Relaxed structures: Pnma Nb2C(100) on Immm K2PtS2(011)

4 cells of Nb2C(100) on 3 of K2PtS2(011), with [010] along [11-1]; the film is strained by +4.3% and −1.1% in the plane and −1.4% along its normal. The learned potential PET-MAD placed the film on the substrate, for up to three pairs of terminations. DFT then relaxed up to 6 Å on each side of the interface, with the rest of the substrate held and the rest of the film rigid, and the same atoms of each slab alone.

The interface (24 C, 24 K, 48 Nb, 12 Pt and 24 S atoms), relaxed in r2SCAN+rVV10:
132
Lattice="1.8051 5.8401 0 -9.0253 5.8401 0 0 0 50.4" pbc="T T F"
K -0.001 1.288 6.754
K -5.416 7.128 6.754
K -1.806 7.128 6.754
S -5.419 3.858 7.119
S -1.809 3.858 7.119
S -7.224 9.698 7.119
Pt -7.226 4.74 8.364
Pt -3.615 4.74 8.364
Pt -0.005 4.74 8.364
S -5.419 5.673 9.589
S -1.809 5.673 9.589
S -7.224 11.513 9.589
K -1.806 2.476 10.122
K -7.221 8.316 10.122
K -3.611 8.316 10.122
K -7.22 5.433 12.241
K -3.61 5.433 12.241
K 0 5.433 12.241
S 0 2.225 12.747
S -5.415 8.065 12.747
S -1.805 8.065 12.747
Pt -1.805 3.152 13.971
Pt -7.22 8.993 13.971
Pt -3.61 8.993 13.971
S -3.61 4.08 15.195
S 0 4.08 15.195
S -5.415 9.92 15.195
K 0 0.871 15.701
K -5.415 6.712 15.701
K -1.805 6.712 15.701
K -5.415 3.857 17.865
K -1.805 3.857 17.865
K -7.22 9.697 17.865
S -7.22 6.489 18.371
S -3.61 6.489 18.371
S 0 6.489 18.371
Pt 0 1.576 19.594
Pt -5.415 7.416 19.594
Pt -1.805 7.416 19.594
S -1.805 2.504 20.818
S -7.22 8.344 20.818
S -3.61 8.344 20.818
K -7.22 5.135 21.324
K -3.61 5.135 21.324
K 0 5.135 21.324
K -1.887 8.013 23.328
K 0.088 2.186 23.362
K -5.374 8.073 23.662
S -1.755 4.913 23.83
S -7.078 10.779 23.978
S -5.373 4.962 24.202
Pt 0.01 5.58 25.263
Pt -7.203 5.731 25.489
Pt -3.553 5.655 25.539
K -1.968 2.857 25.997
S -0.061 0.568 26.681
K -7.762 9.137 26.706
S -1.654 5.988 26.854
K -3.509 9.042 26.887
S -5.631 6.596 27.133
Nb -7.471 5.663 28.672
Nb -2.212 4.434 28.941
Nb -1.255 7.279 28.991
Nb -6.239 8.358 29.065
C -7.142 10.28 29.539
C -3.886 3.284 29.568
C -3.029 6.209 29.625
C -8.073 7.392 29.586
Nb -0.706 0.46 30.428
Nb 0.189 3.407 30.374
Nb -4.691 5.075 30.398
Nb -3.718 7.999 30.484
Nb -2.679 2.795 31.539
Nb -1.76 5.692 31.507
Nb -6.73 7.159 31.472
Nb -5.818 10.076 31.465
C -0.928 3.841 32.309
C -5.898 5.315 32.29
C -0.034 6.766 32.316
C -5.005 8.251 32.329
Nb -0.173 2.012 33.178
Nb -5.124 3.5 33.188
Nb 0.745 4.92 33.17
Nb -4.232 6.408 33.175
Nb -2.102 4.202 34.172
Nb -7.066 5.662 34.172
Nb -1.199 7.122 34.172
Nb -6.163 8.582 34.172
C -1.32 2.37 35.034
C -0.417 5.29 35.034
C -5.381 6.75 35.034
C -4.479 9.67 35.034
Nb -0.529 0.531 35.895
Nb 0.373 3.451 35.895
Nb -4.591 4.911 35.895
Nb -3.688 7.831 35.895
Nb -2.556 2.724 36.879
Nb -1.654 5.644 36.879
Nb -6.618 7.104 36.879
Nb -5.715 10.024 36.879
C -3.347 4.558 37.741
C -8.311 6.018 37.741
C -2.445 7.478 37.741
C -7.409 8.938 37.741
Nb -0.069 2.003 38.604
Nb -5.032 3.463 38.604
Nb 0.834 4.924 38.604
Nb -4.13 6.384 38.604
Nb -2.17 4.191 39.589
Nb -7.133 5.651 39.589
Nb -1.267 7.111 39.589
Nb -6.231 8.571 39.589
C -3.843 3.104 40.424
C -2.941 6.024 40.424
C -7.905 7.484 40.424
C -7.002 10.404 40.424
Nb -0.606 0.572 41.24
Nb 0.296 3.492 41.24
Nb -4.668 4.952 41.24
Nb -3.765 7.872 41.24
Nb -2.699 2.775 42.323
Nb -1.797 5.695 42.323
Nb -6.761 7.155 42.323
Nb -5.858 10.075 42.323
C -1.016 3.858 43.165
C -5.98 5.318 43.165
C -0.113 6.778 43.165
C -5.077 8.238 43.165
Nb -0.223 2.015 43.712
Nb -5.187 3.475 43.712
Nb 0.679 4.935 43.712
Nb -4.284 6.395 43.712

The strained slab of Pnma Nb2C(100) alone (24 C and 48 Nb atoms), relaxed in r2SCAN+rVV10:
72
Lattice="1.8051 5.8401 0 -9.0253 5.8401 0 0 0 28" pbc="T T F"
Nb -2.229 4.162 6.599
Nb -7.196 5.613 6.6
Nb -1.327 7.083 6.599
Nb -6.293 8.534 6.599
C -3.937 3.1 7.158
C -3.034 6.02 7.158
C -8.001 7.472 7.158
C -7.098 10.392 7.158
Nb -0.631 0.552 8.018
Nb 0.272 3.472 8.019
Nb -4.689 4.938 8.019
Nb -3.787 7.858 8.019
Nb -2.645 2.763 9.112
Nb -1.743 5.683 9.112
Nb -6.706 7.144 9.112
Nb -5.803 10.064 9.112
C -0.909 3.831 9.922
C -5.873 5.292 9.922
C -0.007 6.751 9.922
C -4.971 8.212 9.922
Nb -0.137 1.998 10.788
Nb -5.101 3.459 10.788
Nb 0.765 4.918 10.788
Nb -4.199 6.379 10.788
Nb -2.07 4.18 11.784
Nb -7.034 5.64 11.784
Nb -1.168 7.1 11.784
Nb -6.132 8.56 11.784
C -1.288 2.349 12.647
C -0.385 5.269 12.647
C -5.349 6.729 12.647
C -4.447 9.649 12.647
Nb -0.497 0.51 13.507
Nb 0.405 3.43 13.507
Nb -4.559 4.89 13.507
Nb -3.656 7.81 13.507
Nb -2.525 2.703 14.491
Nb -1.622 5.623 14.491
Nb -6.586 7.083 14.491
Nb -5.683 10.003 14.491
C -3.315 4.536 15.353
C -8.279 5.996 15.353
C -2.413 7.457 15.353
C -7.377 8.917 15.353
Nb -0.037 1.982 16.216
Nb -5.001 3.442 16.216
Nb 0.866 4.902 16.216
Nb -4.098 6.362 16.216
Nb -2.138 4.169 17.201
Nb -7.102 5.63 17.201
Nb -1.235 7.09 17.201
Nb -6.199 8.55 17.201
C -3.812 3.083 18.037
C -2.909 6.003 18.037
C -7.873 7.463 18.037
C -6.971 10.383 18.037
Nb -0.575 0.551 18.852
Nb 0.328 3.471 18.852
Nb -4.636 4.931 18.852
Nb -3.733 7.851 18.852
Nb -2.667 2.754 19.935
Nb -1.765 5.674 19.935
Nb -6.729 7.134 19.935
Nb -5.826 10.054 19.935
C -0.984 3.837 20.777
C -5.948 5.297 20.777
C -0.082 6.757 20.777
C -5.045 8.217 20.777
Nb -0.191 1.993 21.324
Nb -5.155 3.453 21.324
Nb 0.711 4.913 21.324
Nb -4.253 6.373 21.324

The interface (24 C, 24 K, 48 Nb, 12 Pt and 24 S atoms), relaxed in r2SCAN+rVV10:
132
Lattice="1.8051 5.8401 0 -9.0253 5.8401 0 0 0 50.4" pbc="T T F"
K -0.001 1.288 6.787
K -5.416 7.128 6.787
K -1.806 7.128 6.787
S -5.419 3.858 7.153
S -1.809 3.858 7.153
S -7.224 9.698 7.153
Pt -7.226 4.74 8.398
Pt -3.615 4.74 8.398
Pt -0.005 4.74 8.398
S -5.419 5.673 9.623
S -1.809 5.673 9.623
S -7.224 11.513 9.623
K -1.806 2.476 10.155
K -7.221 8.316 10.155
K -3.611 8.316 10.155
K -7.22 5.433 12.275
K -3.61 5.433 12.275
K 0 5.433 12.275
S 0 2.225 12.781
S -5.415 8.065 12.781
S -1.805 8.065 12.781
Pt -1.805 3.152 14.004
Pt -7.22 8.993 14.004
Pt -3.61 8.993 14.004
S -3.61 4.08 15.228
S 0 4.08 15.228
S -5.415 9.92 15.228
K 0 0.871 15.734
K -5.415 6.712 15.734
K -1.805 6.712 15.734
K -5.415 3.857 17.898
K -1.805 3.857 17.898
K -7.22 9.697 17.898
S -7.22 6.489 18.404
S -3.61 6.489 18.404
S 0 6.489 18.404
Pt 0 1.576 19.628
Pt -5.415 7.416 19.628
Pt -1.805 7.416 19.628
S -1.805 2.504 20.851
S -7.22 8.344 20.851
S -3.61 8.344 20.851
K -7.22 5.135 21.357
K -3.61 5.135 21.357
K 0 5.135 21.357
K 0.067 2.19 23.386
K -1.897 8.035 23.373
K -5.391 8.079 23.673
S -1.768 4.934 23.847
S -7.103 10.792 23.991
S -5.393 4.982 24.242
Pt -0.011 5.62 25.276
Pt -7.241 5.755 25.508
Pt -3.566 5.666 25.565
K -1.971 2.901 26.035
S -0.093 0.606 26.691
K -7.802 9.168 26.683
S -1.674 6.037 26.869
K -3.595 9.061 26.885
S -5.719 6.602 27.187
Nb -7.549 5.661 28.726
Nb -2.334 4.546 28.95
Nb -1.403 7.391 28.992
Nb -6.375 8.372 29.065
C -3.999 3.405 29.571
C -3.151 6.338 29.609
C -8.2 7.452 29.577
C -7.266 10.321 29.556
Nb 0.082 3.463 30.415
Nb -4.788 5.216 30.436
Nb 0.98 6.372 30.424
Nb -3.841 8.149 30.48
Nb -1.969 5.893 31.527
Nb -6.994 7.152 31.503
Nb -6.101 10.1 31.502
Nb -2.877 2.985 31.555
C -3.742 4.836 32.316
C -8.763 6.104 32.31
C -2.818 7.746 32.344
C -7.837 9.029 32.298
Nb -0.508 2.124 33.172
Nb -5.445 3.743 33.181
Nb 0.382 5.039 33.168
Nb -4.54 6.655 33.185
Nb -2.533 4.386 34.182
Nb -7.497 5.846 34.182
Nb -1.631 7.306 34.182
Nb -6.595 8.766 34.182
C -1.739 2.552 35.04
C -0.836 5.472 35.04
C -5.8 6.932 35.04
C -4.898 9.852 35.04
Nb -0.959 0.723 35.902
Nb -0.056 3.643 35.902
Nb -5.02 5.103 35.902
Nb -4.118 8.023 35.902
Nb -2.915 2.929 36.871
Nb -2.012 5.85 36.871
Nb -6.976 7.31 36.871
Nb -6.074 10.23 36.871
C -1.23 4.018 37.734
C -6.194 5.478 37.734
C -0.328 6.938 37.734
C -5.292 8.398 37.734
Nb -0.44 2.179 38.595
Nb -5.404 3.639 38.595
Nb 0.463 5.099 38.595
Nb -4.501 6.559 38.595
Nb -2.468 4.369 39.585
Nb -7.432 5.829 39.585
Nb -1.565 7.289 39.585
Nb -6.529 8.749 39.585
C -4.152 3.284 40.437
C -3.25 6.204 40.437
C -8.214 7.664 40.437
C -7.311 10.584 40.437
Nb -0.949 0.762 41.223
Nb -0.047 3.682 41.223
Nb -5.011 5.142 41.223
Nb -4.108 8.062 41.223
Nb -3.071 2.951 42.305
Nb -2.169 5.871 42.305
Nb -7.133 7.331 42.305
Nb -6.23 10.251 42.305
C -3.802 4.785 43.173
C -8.766 6.245 43.173
C -2.9 7.705 43.173
C -7.864 9.166 43.173
Nb -0.553 2.264 43.708
Nb -5.517 3.724 43.708
Nb 0.349 5.184 43.708
Nb -4.615 6.644 43.708

The strained slab of Pnma Nb2C(100) alone (24 C and 48 Nb atoms), relaxed in r2SCAN+rVV10:
72
Lattice="1.8051 5.8401 0 -9.0253 5.8401 0 0 0 28" pbc="T T F"
Nb -2.326 4.264 6.621
Nb -7.29 5.724 6.621
Nb -1.424 7.184 6.621
Nb -6.388 8.644 6.621
C -4.036 3.199 7.157
C -3.134 6.119 7.157
C -8.098 7.579 7.157
C -7.195 10.499 7.157
Nb -0.729 0.661 8.043
Nb 0.174 3.581 8.043
Nb -4.79 5.041 8.043
Nb -3.888 7.961 8.043
Nb -2.871 2.857 9.131
Nb -1.969 5.777 9.131
Nb -6.933 7.237 9.131
Nb -6.03 10.158 9.131
C -3.728 4.715 9.932
C -8.692 6.175 9.932
C -2.826 7.635 9.932
C -7.79 9.095 9.932
Nb -0.459 2.174 10.791
Nb -5.423 3.634 10.791
Nb 0.443 5.094 10.791
Nb -4.521 6.554 10.791
Nb -2.493 4.365 11.794
Nb -7.456 5.825 11.794
Nb -1.59 7.285 11.794
Nb -6.554 8.745 11.794
C -1.698 2.531 12.652
C -0.796 5.451 12.652
C -5.76 6.911 12.652
C -4.857 9.831 12.652
Nb -0.918 0.701 13.514
Nb -0.016 3.622 13.514
Nb -4.98 5.082 13.514
Nb -4.077 8.002 13.514
Nb -2.874 2.908 14.482
Nb -1.972 5.828 14.482
Nb -6.936 7.288 14.482
Nb -6.033 10.208 14.482
C -1.19 3.997 15.346
C -6.154 5.457 15.346
C -0.287 6.917 15.346
C -5.251 8.377 15.346
Nb -0.399 2.158 16.206
Nb -5.363 3.618 16.206
Nb 0.503 5.078 16.206
Nb -4.461 6.538 16.206
Nb -2.428 4.348 17.197
Nb -7.391 5.808 17.197
Nb -1.525 7.268 17.197
Nb -6.489 8.728 17.197
C -4.112 3.263 18.049
C -3.209 6.183 18.049
C -8.173 7.643 18.049
C -7.271 10.563 18.049
Nb -0.909 0.741 18.834
Nb -0.006 3.661 18.834
Nb -4.97 5.121 18.834
Nb -4.068 8.041 18.834
Nb -3.031 2.93 19.916
Nb -2.128 5.85 19.916
Nb -7.092 7.31 19.916
Nb -6.19 10.23 19.916
C -3.762 4.764 20.785
C -8.726 6.224 20.785
C -2.859 7.684 20.785
C -7.823 9.144 20.785
Nb -0.513 2.243 21.32
Nb -5.477 3.703 21.32
Nb 0.39 5.163 21.32
Nb -4.574 6.623 21.32
